Relaxed structures from a DFT study of the gas-phase reaction RuCp2 + SiH(NH2)3 → RuHCp + Si(NH2)3(cyclo[CHCHCHCHCH]); second reactant: a molecular model of a hydride on nitride, surface modeled: silicon nitride

They can include metastable forms and fragments. Learned potentials proposed many of the starting structures.

The products' complex (10 C, 17 H, 3 N, 1 Ru and 1 Si atoms, singlet), relaxed in ωB97X-D3(BJ):
32
pbc="F F F"
Ru -1.097 0.527 0.254
C -2.607 0.239 -1.305
H -2.573 -0.568 -2.035
C -3.285 0.209 -0.056
H -3.84 -0.636 0.35
C -3.106 1.48 0.571
H -3.498 1.77 1.546
C -2.328 2.307 -0.296
H -2.026 3.336 -0.104
C -2.01 1.546 -1.455
H -1.447 1.898 -2.317
C -0.704 -0.231 2.193
H -1.54 -0.489 2.844
C -0.112 1.071 2.049
H -0.419 1.979 2.57
C 0.888 0.951 1.037
H 1.515 1.791 0.731
C 1.359 -0.506 1
H 2.04 -0.721 1.852
C -0.036 -1.083 1.262
H -0.271 -2.145 1.169
N 2.55 0.339 -1.505
H 3.092 0.248 -2.351
H 1.8 1.004 -1.621
Si 2.232 -1.078 -0.57
H -0.121 -0.037 -0.843
N 3.799 -1.771 -0.382
H 3.892 -2.689 0.022
H 4.58 -1.179 -0.146
N 1.306 -2.392 -1.202
H 0.305 -2.277 -1.256
H 1.661 -2.891 -2.004
